Relaxed point defects in La2Sn2O7 (Fd-3m)

Each is one defect in a periodic cell, named by the atoms that it adds and removes. Nearby atoms may have rearranged, and its site needn't be the most stable one. Unless it was free, the lattice is the bulk crystal's, which may come from another functional.

One La vacancy (La15O56Sn16, charge -3), loosely relaxed in r2SCAN:
87
Lattice="0 10.728 0 -10.728 0 0 0 0 10.728" pbc="T T T"
Sn 0.001 0.001 0
Sn -8.036 2.691 0.02
La -10.723 5.368 0.003
Sn -5.363 5.364 0
La -8.043 8.038 0.002
O -6.691 4.036 0.86
O -1.34 9.386 0.861
O -7.191 1.348 1.347
O -0.857 1.342 1.342
O -9.379 3.536 1.347
O -4.004 4.515 1.319
O -6.21 6.723 1.321
O -1.785 6.698 1.306
O -4.029 8.944 1.306
O -9.385 9.871 1.341
O -4.023 1.355 1.352
O -9.371 6.706 1.354
O -1.305 4.031 1.784
O -6.696 9.423 1.784
Sn -8.035 0.021 2.691
La -2.686 0.002 2.686
Sn -10.707 2.692 2.691
Sn -2.667 5.364 2.668
La -10.723 8.038 2.685
Sn -5.363 8.061 2.668
La -5.293 2.79 2.79
La -7.939 5.437 2.787
O -3.89 6.838 3.363
O -9.38 1.348 3.532
O -3.363 3.892 3.891
O -6.836 7.366 3.891
O -6.69 0.859 4.035
O -1.305 1.785 4.03
O -9.867 4.036 4.036
O -6.745 3.984 3.979
O -1.32 6.213 4.006
O -8.942 9.422 4.03
O -4.514 9.408 4.005
O -1.353 9.371 4.024
O -4.004 1.32 4.512
O -9.406 6.722 4.514
La -2.791 7.936 5.299
La -10.726 0.002 5.365
Sn -5.363 0.001 5.364
Sn -2.668 2.668 5.363
La -7.934 2.79 5.431
Sn 0.001 5.364 5.364
Sn -8.058 8.06 5.364
O -1.32 4.005 6.214
O -6.722 9.408 6.215
O -6.211 1.321 6.722
O -1.785 1.306 6.697
O -9.373 1.358 6.702
O -9.406 4.516 6.722
O -3.983 6.743 6.749
O -0.858 6.692 6.692
O -9.421 8.943 6.698
O -4.035 9.869 6.692
O -3.891 3.363 6.836
O -7.363 6.837 6.836
O -1.346 9.382 7.196
O -6.836 3.892 7.365
La -2.789 5.292 7.938
La -5.432 7.939 7.937
La -8.04 0.003 8.038
La -0.001 2.688 8.041
Sn -0.02 8.037 8.037
Sn -2.691 10.708 8.037
Sn -5.363 2.668 8.059
Sn -8.058 5.365 8.06
O -4.03 1.307 8.942
O -9.421 6.698 8.942
O -1.341 0.858 9.386
O -6.698 1.786 9.421
O -8.942 4.031 9.421
O -4.515 4.006 9.407
O -1.351 4.026 9.377
O -6.721 6.214 9.408
O -1.347 7.192 9.38
O -9.868 9.387 9.386
O -6.707 9.372 9.375
O -3.536 9.38 9.381
O -9.386 1.342 9.867
O -4.035 6.692 9.868
La -5.363 0.002 10.726
La -2.685 2.686 10.726
Sn -2.689 8.038 10.707

One La vacancy (La15O56Sn16, charge -2, atomic moments summing to 0.8 μB), loosely relaxed in r2SCAN:
87
Lattice="0 10.728 0 -10.728 0 0 0 0 10.728" pbc="T T T"
Sn -10.727 0.001 0
La -5.361 0.003 0
Sn -8.036 2.692 0.021
La -10.724 5.367 0.002
Sn -5.363 5.364 0
La -8.045 8.042 0.003
O -6.692 4.037 0.859
O -1.342 9.386 0.857
O -7.186 1.349 1.346
O -0.854 1.344 1.342
O -9.378 3.541 1.346
O -4.003 4.514 1.324
O -6.212 6.725 1.324
O -1.789 6.705 1.311
O -4.022 8.938 1.312
O -9.383 9.874 1.342
O -4.024 1.354 1.352
O -9.372 6.701 1.35
O -1.31 4.026 1.788
O -6.7 9.419 1.788
Sn -8.034 0.022 2.687
Sn -10.705 2.694 2.687
Sn -2.656 5.365 2.655
La -10.723 8.038 2.677
Sn -5.363 8.071 2.656
La -2.685 10.726 2.681
La -5.315 2.778 2.775
La -7.949 5.42 2.775
O -3.91 6.817 3.372
O -9.38 1.347 3.531
O -3.367 3.906 3.907
O -6.822 7.363 3.907
O -6.692 0.858 4.035
O -1.309 1.792 4.024
O -9.868 4.035 4.035
O -6.741 3.989 3.981
O -1.325 6.214 4.004
O -8.935 9.418 4.024
O -4.513 9.402 4.004
O -1.351 9.371 4.026
O -4.003 1.324 4.51
O -9.402 6.725 4.512
La -2.785 7.944 5.315
La -10.725 0.001 5.365
Sn -5.363 0 5.364
Sn -2.656 2.656 5.363
La -7.943 2.782 5.414
Sn 0.001 5.364 5.364
Sn -8.07 8.072 5.364
O -1.324 4.003 6.216
O -6.724 9.404 6.217
O -6.212 1.327 6.724
O -1.792 1.311 6.703
O -9.373 1.357 6.701
O -9.4 4.514 6.724
O -3.988 6.737 6.746
O -0.858 6.693 6.693
O -9.416 8.936 6.704
O -4.035 9.87 6.693
O -3.906 3.366 6.819
O -7.359 6.823 6.82
O -1.346 9.382 7.196
O -6.813 3.914 7.354
La -5.413 7.949 7.95
La -8.04 0.005 8.045
La -10.726 2.686 8.047
La -2.778 5.313 7.953
Sn -0.022 8.035 8.041
Sn -2.693 10.706 8.04
Sn -5.363 2.656 8.073
Sn -8.07 5.365 8.073
O -4.025 1.311 8.938
O -9.417 6.703 8.938
O -1.342 0.854 9.385
O -6.705 1.792 9.415
O -8.936 4.023 9.415
O -4.514 4.005 9.402
O -1.351 4.027 9.378
O -6.723 6.215 9.404
O -1.349 7.187 9.381
O -9.871 9.386 9.385
O -6.702 9.375 9.378
O -3.54 9.379 9.382
O -9.384 1.343 9.871
O -4.035 6.693 9.869
La -2.685 2.683 10.726
Sn -2.69 8.037 10.707

One interstitial La atom (La17O56Sn16, charge +3), loosely relaxed in r2SCAN:
89
Lattice="0 10.728 0 -10.728 0 0 0 0 10.728" pbc="T T T"
Sn -0.033 0.017 0.015
Sn -5.349 5.332 0.014
La -0.01 5.354 0.019
O -6.687 3.953 0.808
O -1.411 9.406 0.809
O -7.317 1.258 1.256
O -4.105 1.26 1.266
O -9.304 3.57 1.326
O -9.396 6.694 1.339
O -1.794 6.79 1.326
O -4.108 8.777 1.257
O -0.888 1.431 1.433
O -3.934 4.476 1.432
O -6.23 6.63 1.36
O -9.462 9.863 1.358
O -6.748 9.345 1.775
O -1.174 4.192 2.018
La -5.825 2.523 2.523
La -2.842 10.271 2.523
La -2.737 2.626 2.629
Sn -10.476 2.721 2.72
La -8.037 5.429 2.723
Sn -2.644 5.617 2.72
Sn -5.449 8.012 2.672
La -10.66 8.054 2.721
Sn -8.081 10.644 2.672
O -9.303 1.328 3.569
O -4.038 6.79 3.569
O -6.685 0.807 3.952
O -6.685 4.001 3.996
O -6.722 7.173 4.035
O -8.921 9.371 4.035
O -4.555 9.405 3.953
O -1.365 9.406 3.998
O -9.754 4.071 4.069
O -1.294 6.339 4.069
O -1.173 2.017 4.193
O -3.349 4.192 4.191
O -3.933 1.431 4.477
O -9.369 6.724 4.513
Sn -5.349 0.015 5.332
La -0.009 0.022 5.356
La -8.03 2.728 5.427
Sn -10.695 5.398 5.394
La -5.346 5.352 5.355
Sn -8.041 8.053 5.387
La -2.639 8.056 5.433
Sn -2.644 2.721 5.618
O -6.693 9.399 6.201
O -1.294 4.072 6.336
O -6.229 1.36 6.631
O -4.005 9.863 6.63
O -9.396 1.349 6.693
O -9.37 4.518 6.721
O -7.177 6.708 6.706
O -4.021 6.694 6.692
O -0.846 6.723 6.722
O -9.384 8.917 6.707
O -1.794 1.328 6.791
O -4.037 3.571 6.79
O -6.722 4.036 7.176
O -1.329 9.372 7.175
Sn -5.448 2.672 8.012
La -5.416 8 7.997
Sn -2.693 10.645 8.012
La -8.091 10.678 7.997
La -10.667 2.726 8.057
Sn -8.04 5.389 8.052
La -2.64 5.429 8.055
Sn -10.704 8.053 8.051
O -4.108 1.258 8.778
O -9.385 6.709 8.913
O -6.75 1.778 9.343
O -6.762 9.33 9.328
O -3.588 9.344 9.344
O -1.412 0.809 9.407
O -8.921 4.037 9.369
O -4.556 3.954 9.406
O -1.369 3.998 9.407
O -6.692 6.2 9.399
O -1.329 7.173 9.369
O -9.893 9.401 9.398
O -9.463 1.361 9.858
O -4.004 6.63 9.859
La -2.845 2.522 10.273
Sn -8.082 2.673 10.642
Sn -2.692 8.012 10.643
La -5.459 10.637 10.632
La -8.093 7.999 10.674

One interstitial Sn atom (La16O56Sn17, charge +4), relaxed in r2SCAN:
89
Lattice="0 10.728 0 -10.728 0 0 0 0 10.728" pbc="T T T"
Sn -8.047 2.682 0.018
O -1.332 9.392 0.84
O -6.575 4.166 0.97
O -4.014 1.331 1.323
O -0.864 1.315 1.318
O -4.003 4.677 1.299
O -9.396 6.713 1.323
O -6.045 6.74 1.284
O -1.783 6.72 1.332
O -4.003 8.948 1.331
O -9.409 9.864 1.317
O -7.22 1.367 1.383
O -9.369 3.506 1.38
O -1.285 3.995 1.768
O -6.73 9.449 1.766
Sn -5.429 5.32 2.565
La -0.016 8.117 2.635
La -2.611 10.712 2.635
Sn -0.027 2.609 2.669
Sn -2.466 5.341 2.682
Sn -5.383 8.269 2.678
Sn -8.116 10.704 2.669
La -5.435 2.251 2.795
La -8.489 5.284 2.797
O -4.11 6.619 3.385
O -9.393 1.334 3.564
O -6.547 4.183 3.823
O -3.609 4.05 3.897
O -6.675 7.11 3.882
O -1.396 1.816 3.99
O -8.907 9.33 3.988
O -1.338 9.389 4.032
O -6.756 0.759 4.068
O -9.974 3.968 4.07
O -1.329 6.26 4.056
O -4.465 9.399 4.056
O -4.061 1.312 4.537
O -9.416 6.665 4.537
Sn -2.708 2.674 5.339
Sn -8.053 8.017 5.337
La -8.073 2.652 5.385
Sn -0.045 5.357 5.428
La -2.645 8.081 5.412
Sn -5.37 10.684 5.426
La -0.009 10.717 5.378
La -5.43 5.289 5.695
O -1.41 4.036 6.21
O -6.689 9.314 6.204
O -6.268 1.317 6.705
O -1.82 1.347 6.686
O -9.354 1.371 6.661
O -4.079 3.501 6.657
O -9.408 4.459 6.702
O -7.222 6.645 6.651
O -4.014 6.713 6.702
O -0.87 6.711 6.726
O -9.378 8.905 6.685
O -4.016 9.858 6.725
O -6.748 3.977 7.225
O -1.338 9.388 7.168
Sn -2.661 0.006 8.033
Sn -5.369 2.617 8.037
La -0.013 2.649 8.042
Sn -8.109 5.358 8.034
La -2.609 5.392 8.033
Sn -10.721 8.066 8.032
La -5.336 8.118 8.031
La -8.078 10.71 8.043
O -4.017 1.324 8.884
O -9.403 6.709 8.884
O -4.457 3.99 9.306
O -6.734 6.27 9.3
O -1.337 0.872 9.373
O -6.674 1.859 9.445
O -1.333 4.005 9.373
O -8.87 4.054 9.443
O -1.326 7.198 9.38
O -9.854 9.389 9.372
O -6.721 9.394 9.373
O -3.529 9.4 9.38
O -3.996 6.729 9.778
O -9.377 1.349 9.853
Sn -5.354 5.374 10.43
La -5.33 0.002 10.644
La 0 5.398 10.644
Sn -10.722 0.004 10.693
La -2.655 2.639 10.689
La -8.085 8.072 10.689
Sn -2.669 8.057 10.71

One interstitial Sn atom (La16O56Sn17, charge +2), loosely relaxed in r2SCAN:
89
Lattice="0 10.728 0 -10.728 0 0 0 0 10.728" pbc="T T T"
Sn -0.009 0.017 0.016
Sn -5.348 5.355 0.016
La -0.012 5.353 0.005
O -6.667 3.961 0.826
O -1.404 9.426 0.826
O -4.241 1.123 1.122
O -7.305 1.293 1.292
O -9.31 3.599 1.311
O -1.767 6.782 1.311
O -4.073 8.788 1.291
O -0.773 1.414 1.416
O -3.951 4.589 1.414
O -9.409 6.684 1.352
O -6.242 6.665 1.351
O -9.427 9.85 1.35
O -6.747 9.345 1.78
O -1.23 4.134 2.069
La -5.619 2.519 2.517
La -2.846 10.471 2.517
Sn -10.447 2.696 2.696
Sn -2.617 2.744 2.748
La -8.011 5.408 2.708
Sn -2.67 5.643 2.695
Sn -5.429 8.036 2.675
La -10.685 8.083 2.709
Sn -8.056 10.665 2.676
O -9.309 1.313 3.599
O -4.053 6.782 3.598
O -6.666 0.826 3.96
O -6.655 3.987 3.987
O -6.717 7.179 4.03
O -8.915 9.377 4.03
O -4.539 9.426 3.96
O -1.378 9.439 3.986
O -1.229 2.068 4.136
O -9.755 4.058 4.056
O -3.3 4.134 4.134
O -1.308 6.336 4.055
O -9.377 6.717 4.508
O -3.95 1.415 4.593
Sn -5.348 0.016 5.355
La -0.013 0.007 5.352
La -8.011 2.71 5.409
Sn -10.708 5.385 5.382
La -5.358 5.353 5.353
Sn -8.046 8.047 5.374
La -2.654 8.083 5.407
Sn -2.67 2.696 5.645
O -6.701 9.392 6.191
O -1.308 4.058 6.334
O -9.41 1.356 6.681
O -6.242 1.352 6.665
O -9.377 4.513 6.714
O -7.181 6.694 6.692
O -4.008 6.684 6.681
O -0.852 6.717 6.715
O -9.399 8.913 6.693
O -4.014 9.85 6.666
O -1.767 1.314 6.785
O -4.053 3.599 6.784
O -6.717 4.031 7.18
O -1.334 9.378 7.18
Sn -5.429 2.676 8.037
Sn -8.046 5.375 8.046
Sn -10.718 8.048 8.046
La -5.405 7.993 7.991
La -8.099 10.688 7.99
Sn -2.689 10.665 8.037
La -10.683 2.71 8.08
La -2.655 5.409 8.08
O -4.073 1.293 8.788
O -9.399 6.694 8.909
O -6.748 1.781 9.345
O -6.822 9.271 9.266
O -3.584 9.345 9.345
O -1.404 0.826 9.427
O -8.915 4.031 9.376
O -4.54 3.961 9.426
O -1.378 3.986 9.434
O -6.701 6.191 9.392
O -1.334 7.178 9.375
O -9.902 9.393 9.391
O -9.428 1.352 9.847
O -4.014 6.665 9.847
La -2.848 2.519 10.472
La -5.494 10.601 10.599
Sn -8.057 2.676 10.663
La -8.1 7.993 10.684
Sn -2.689 8.035 10.663

One interstitial Sn atom (La16O56Sn17, charge +3, atomic moments summing to 0.9 μB), loosely relaxed in r2SCAN:
89
Lattice="0 10.728 0 -10.728 0 0 0 0 10.728" pbc="T T T"
Sn -0.022 0.012 0.01
Sn -5.354 5.343 0.01
O -6.685 3.969 0.825
O -1.395 9.408 0.826
O -7.292 1.294 1.293
O -4.1 1.266 1.269
O -9.33 3.59 1.309
O -9.396 6.694 1.341
O -1.774 6.763 1.309
O -4.071 8.802 1.293
O -0.87 1.423 1.424
O -3.942 4.495 1.423
O -6.225 6.651 1.358
O -9.441 9.868 1.357
O -6.732 9.361 1.781
O -1.289 4.075 2.02
La -5.709 2.557 2.557
La -2.809 10.386 2.557
Sn -10.472 2.688 2.688
Sn -2.648 2.714 2.717
La -8.029 5.42 2.714
Sn -2.677 5.619 2.687
Sn -5.431 8.028 2.677
La -10.67 8.062 2.713
Sn -8.064 10.662 2.677
O -9.328 1.311 3.591
O -4.055 6.763 3.591
O -6.684 0.824 3.969
O -9.786 4.047 4.047
O -6.683 4.014 4.01
O -1.318 6.306 4.045
O -6.722 7.182 4.031
O -8.912 9.371 4.031
O -4.54 9.407 3.969
O -1.352 9.408 4.011
O -1.288 2.019 4.077
O -3.346 4.076 4.075
O -3.941 1.423 4.496
O -9.379 6.715 4.512
Sn -5.354 0.011 5.343
La -8.019 2.721 5.42
Sn -10.713 5.38 5.377
La -5.393 5.376 5.381
Sn -8.043 8.051 5.38
La -2.648 8.065 5.421
La -10.714 10.706 5.379
Sn -2.677 2.688 5.62
O -6.697 9.395 6.212
O -1.317 4.048 6.302
O -9.395 1.35 6.693
O -6.224 1.358 6.652
O -9.379 4.516 6.713
O -7.179 6.703 6.701
O -4.019 6.695 6.693
O -0.849 6.714 6.712
O -9.391 8.917 6.701
O -4.007 9.866 6.651
O -1.774 1.311 6.764
O -4.054 3.591 6.764
O -6.722 4.033 7.186
O -1.333 9.372 7.184
Sn -5.431 2.677 8.028
Sn -8.042 5.382 8.05
La -5.396 8.011 8.009
Sn -10.712 8.051 8.049
La -8.078 10.699 8.01
Sn -2.688 10.663 8.028
La -10.677 2.718 8.063
La -2.648 5.418 8.061
O -4.072 1.293 8.801
O -9.391 6.703 8.911
O -6.746 9.345 9.345
O -1.396 0.824 9.408
O -6.734 1.782 9.359
O -8.911 4.032 9.369
O -4.541 3.971 9.407
O -1.356 4.011 9.407
O -6.697 6.21 9.396
O -1.333 7.182 9.369
O -9.883 9.396 9.394
O -3.584 9.36 9.36
O -9.442 1.359 9.863
O -4.006 6.651 9.863
La -2.814 2.555 10.382
Sn -8.065 2.678 10.66
La -10.715 5.378 10.701
La -8.081 8.012 10.695
Sn -2.687 8.028 10.661
La -5.435 10.661 10.657

O in place of one La atom (La15O57Sn16, charge +1, atomic moments summing to 1.7 μB), loosely relaxed in r2SCAN:
88
Lattice="0 10.728 0 -10.728 0 0 0 0 10.728" pbc="T T T"
La -5.369 0.003 0.001
Sn 0 0 0.019
Sn -8.033 2.695 0.028
La -2.679 2.662 0.014
Sn -5.358 5.371 0.003
La -8.068 8.049 0.014
O -6.682 4.045 0.855
O -1.357 9.37 0.858
O -4.026 1.332 1.34
O -9.397 6.701 1.341
O -0.853 1.326 1.369
O -7.179 1.362 1.353
O -9.366 3.548 1.354
O -3.997 4.551 1.357
O -6.176 6.73 1.359
O -1.883 6.71 1.392
O -4.017 8.845 1.391
O -9.402 9.875 1.368
O -1.277 3.994 1.756
O -6.735 9.45 1.756
Sn -8.047 0.042 2.69
La -2.673 0.012 2.671
Sn -10.685 2.68 2.69
Sn -2.577 5.257 2.668
La -10.715 8.055 2.672
Sn -5.47 8.151 2.667
La -5.328 2.749 2.77
La -7.978 5.4 2.77
O -9.355 1.372 3.566
O -4.095 6.633 3.731
O -3.375 3.887 3.931
O -6.841 7.355 3.931
O -6.676 0.834 4.035
O -1.297 1.796 4.036
O -6.739 3.989 3.983
O -9.894 4.052 4.034
O -1.399 6.234 4.047
O -4.493 9.33 4.045
O -8.931 9.432 4.037
O -1.346 9.381 4.057
O -3.983 1.276 4.537
O -9.451 6.744 4.536
O -4.786 5.94 4.79
La -10.667 0.061 5.337
Sn -2.653 2.63 5.381
La -7.95 2.779 5.395
Sn -0.02 5.363 5.381
Sn -8.098 8.075 5.381
La -2.576 8.153 5.445
Sn -5.364 10.707 5.381
O -4.338 6.39 6.002
O -1.345 4.009 6.247
O -6.718 9.384 6.248
O -6.2 1.329 6.735
O -1.799 1.294 6.724
O -9.357 1.371 6.711
O -9.398 4.526 6.735
O -0.922 6.704 6.726
O -9.433 8.929 6.724
O -4.025 9.804 6.727
O -3.923 3.405 6.815
O -7.323 6.805 6.815
O -1.369 9.359 7.224
O -6.764 3.964 7.358
La -2.756 5.254 7.97
La -5.475 7.972 7.973
La -8.057 0.009 8.057
Sn -5.329 2.631 8.088
La -10.718 2.671 8.058
Sn -8.098 5.399 8.088
Sn -0.02 8.043 8.084
Sn -2.685 10.707 8.085
O -4.016 1.302 8.958
O -9.427 6.712 8.958
O -1.413 4.064 9.322
O -6.665 9.316 9.323
O -1.343 0.862 9.409
O -6.703 1.803 9.404
O -8.926 4.024 9.405
O -4.491 4.004 9.405
O -6.725 6.236 9.405
O -1.363 7.163 9.4
O -9.866 9.385 9.409
O -3.564 9.366 9.401
O -4.041 6.685 9.772
O -9.382 1.345 9.878
La -10.722 5.357 10.727
Sn -2.708 8.02 10.716

O in place of one La atom (La15O57Sn16, charge -1), loosely relaxed in r2SCAN:
88
Lattice="0 10.728 0 -10.728 0 0 0 0 10.728" pbc="T T T"
Sn -8.033 2.694 0.026
Sn -5.352 5.376 0.001
Sn -0.001 10.727 0.016
O -6.681 4.047 0.847
O -1.353 9.373 0.859
O -4.023 1.329 1.331
O -3.998 4.554 1.347
O -9.4 6.703 1.331
O -6.173 6.729 1.349
O -0.856 1.336 1.358
O -7.186 1.36 1.354
O -9.367 3.541 1.355
O -1.893 6.71 1.4
O -4.016 8.833 1.4
O -9.391 9.87 1.358
O -1.275 4.017 1.754
O -6.71 9.452 1.753
Sn -8.038 0.039 2.694
La -2.674 0.01 2.677
Sn -10.688 2.689 2.694
Sn -2.608 5.269 2.699
La -10.719 8.054 2.679
Sn -5.458 8.12 2.699
La -5.316 2.755 2.776
La -7.971 5.411 2.777
O -9.354 1.373 3.55
O -4.101 6.627 3.744
O -3.329 3.794 3.854
O -6.933 7.4 3.855
O -6.669 0.835 4.037
O -1.28 1.776 4.042
O -6.738 3.988 3.966
O -9.892 4.058 4.037
O -1.384 6.235 4.046
O -4.493 9.345 4.045
O -8.952 9.447 4.041
O -1.34 9.389 4.038
O -3.984 1.268 4.537
O -9.459 6.743 4.536
O -4.761 5.96 4.916
La -10.662 0.065 5.332
Sn -2.658 2.628 5.377
Sn -0.022 5.366 5.38
Sn -8.101 8.07 5.378
La -2.593 8.137 5.44
Sn -5.362 10.706 5.381
La -7.908 2.817 5.458
O -1.343 4.009 6.227
O -4.226 6.506 6.162
O -6.719 9.384 6.228
O -6.195 1.311 6.733
O -1.784 1.284 6.715
O -9.351 1.379 6.717
O -9.417 4.532 6.732
O -0.917 6.699 6.728
O -9.444 8.944 6.716
O -4.03 9.812 6.729
O -3.893 3.377 6.834
O -7.353 6.834 6.834
O -1.378 9.35 7.236
O -6.813 3.915 7.37
La -2.807 5.228 7.918
La -5.501 7.92 7.917
La -8.048 0.012 8.052
La -10.719 2.681 8.055
Sn -5.366 2.664 8.069
Sn -8.065 5.361 8.07
Sn -0.011 8.033 8.079
Sn -2.694 10.717 8.079
O -4.033 1.311 8.95
O -9.418 6.694 8.951
O -1.415 4.054 9.312
O -6.673 9.315 9.312
O -1.342 0.863 9.406
O -6.696 1.775 9.426
O -8.954 4.031 9.427
O -4.502 4.011 9.406
O -6.717 6.226 9.407
O -1.346 7.176 9.418
O -9.863 9.384 9.406
O -3.551 9.382 9.418
O -4.038 6.689 9.769
O -9.386 1.341 9.876
La -2.69 2.678 10.723
La -0.004 5.349 10.708
La -8.048 8.036 10.723
Sn -2.71 8.017 10.717
La -5.375 10.726 10.71

O in place of one La atom (La15O57Sn16, charge -3), loosely relaxed in r2SCAN:
88
Lattice="0 10.728 0 -10.728 0 0 0 0 10.728" pbc="T T T"
Sn -10.713 0.019 0.02
La -5.358 0.019 0.017
Sn -8.023 2.709 0.035
La -2.661 2.697 0.006
La -10.714 5.376 0.018
Sn -5.349 5.381 0.003
La -8.031 8.069 0.01
O -6.672 4.061 0.816
O -1.329 9.401 0.876
O -7.183 1.333 1.334
O -9.398 3.55 1.335
O -3.994 4.523 1.336
O -6.206 6.735 1.337
O -1.771 6.714 1.32
O -4.016 8.96 1.321
O -3.998 1.367 1.371
O -0.849 1.356 1.358
O -9.362 6.732 1.369
O -9.374 9.881 1.357
O -1.303 4.042 1.795
O -6.687 9.428 1.794
Sn -8.021 0.034 2.711
La -2.66 0.004 2.702
Sn -10.696 2.709 2.71
Sn -2.652 5.38 2.682
La -10.721 8.067 2.703
Sn -5.35 8.078 2.682
La -5.211 2.785 2.787
La -7.949 5.517 2.784
O -7.361 3.369 3.369
O -3.883 6.847 3.37
O -9.4 1.33 3.547
O -3.338 3.915 3.917
O -6.818 7.393 3.915
O -1.303 1.793 4.045
O -1.316 6.243 4.023
O -8.938 9.427 4.045
O -4.487 9.415 4.022
O -1.34 9.388 4.049
O -6.671 0.815 4.061
O -9.914 4.059 4.062
O -6.487 4.247 4.247
O -3.995 1.335 4.524
O -9.395 6.735 4.525
La -2.784 7.947 5.311
La -10.71 0.02 5.381
Sn -5.35 0.001 5.383
Sn -2.652 2.68 5.384
Sn -0.001 5.382 5.384
Sn -8.051 8.077 5.383
La -7.945 2.785 5.519
O -1.315 4.02 6.248
O -6.71 9.414 6.248
O -6.205 1.336 6.737
O -1.772 1.317 6.715
O -9.36 1.373 6.733
O -9.396 4.524 6.737
O -0.849 6.707 6.711
O -9.412 8.959 6.717
O -4.023 9.882 6.709
O -3.884 3.369 6.849
O -7.359 6.847 6.849
O -3.978 6.751 6.755
O -1.337 9.393 7.213
O -6.818 3.913 7.398
La -5.42 7.946 7.95
La -2.784 5.306 7.951
La -8.033 0.008 8.068
La -10.726 2.697 8.071
Sn -5.349 2.679 8.08
Sn -8.051 5.382 8.08
Sn -0.01 8.051 8.054
Sn -2.68 10.72 8.055
O -4.017 1.317 8.962
O -9.412 6.714 8.963
O -1.329 0.869 9.403
O -6.689 1.793 9.429
O -8.939 4.043 9.428
O -4.488 4.02 9.417
O -1.342 4.044 9.391
O -6.71 6.243 9.417
O -1.337 7.208 9.396
O -9.86 9.402 9.403
O -6.689 9.387 9.389
O -3.525 9.392 9.395
O -9.375 1.356 9.881
O -4.022 6.707 9.884
Sn -2.678 8.053 10.722

O in place of one La atom (La15O57Sn16, charge -5), loosely relaxed in r2SCAN:
88
Lattice="0 10.728 0 -10.728 0 0 0 0 10.728" pbc="T T T"
O -6.724 4.003 0.834
O -1.351 9.379 0.889
O -7.226 1.325 1.326
O -4.037 1.327 1.329
O -0.877 1.321 1.319
O -9.402 3.503 1.326
O -4.04 4.463 1.297
O -9.399 6.693 1.328
O -6.265 6.688 1.297
O -1.814 6.682 1.32
O -4.047 8.914 1.319
O -9.408 9.85 1.321
O -1.329 4.011 1.751
O -6.717 9.399 1.751
Sn -2.704 5.337 2.644
Sn -5.391 8.023 2.644
Sn -0.012 2.661 2.66
La -0.058 8.005 2.68
Sn -8.067 10.716 2.66
La -2.725 10.67 2.679
La -5.312 2.751 2.75
La -7.976 5.412 2.752
O -3.952 6.775 3.302
O -9.402 1.326 3.5
O -3.383 3.835 3.836
O -6.894 7.347 3.835
O -6.789 3.936 3.937
O -6.724 0.833 4.004
O -1.329 1.754 4.01
O -9.894 4.003 4.003
O -1.356 6.162 3.996
O -1.41 9.32 4.035
O -8.973 9.399 4.012
O -4.566 9.371 3.995
O -4.04 1.295 4.464
O -9.432 6.688 4.464
Sn -2.704 2.643 5.337
Sn -0.015 5.333 5.334
Sn -8.084 8.023 5.338
Sn -5.394 10.712 5.334
La -7.977 2.751 5.413
La -2.911 7.815 5.407
La -0.04 10.689 5.359
O -1.357 3.995 6.163
O -6.732 9.37 6.163
O -4.44 6.285 6.281
O -9.397 1.326 6.691
O -6.263 1.295 6.689
O -1.815 1.319 6.683
O -9.432 4.465 6.688
O -0.781 6.67 6.672
O -9.409 8.911 6.683
O -4.057 9.947 6.672
O -3.955 3.302 6.774
O -7.423 6.772 6.773
O -1.171 9.557 7.241
O -6.893 3.835 7.345
O -3.034 7.693 7.707
La -2.913 5.4 7.815
La -5.326 7.814 7.815
Sn -5.391 2.644 8.025
La -0.054 2.679 8
Sn -8.084 5.336 8.024
Sn -0.046 8.031 8.031
La -8.047 10.67 8.004
Sn -2.697 10.682 8.031
O -4.045 1.32 8.911
O -9.408 6.682 8.911
O -1.411 4.033 9.315
O -6.692 9.316 9.315
O -1.348 0.886 9.376
O -6.719 1.754 9.398
O -8.975 4.01 9.4
O -4.565 3.997 9.371
O -6.732 6.163 9.372
O -9.842 9.38 9.376
O -1.162 7.249 9.566
O -3.481 9.564 9.564
O -9.408 1.321 9.85
O -4.057 6.671 9.953
Sn -8.068 2.66 10.717
La -2.728 2.678 10.672
Sn -5.394 5.333 10.715
La -0.041 5.362 10.687
La -8.048 8.004 10.67
Sn -2.697 8.031 10.683
La -5.37 10.689 10.686
Sn -0.021 10.706 10.707
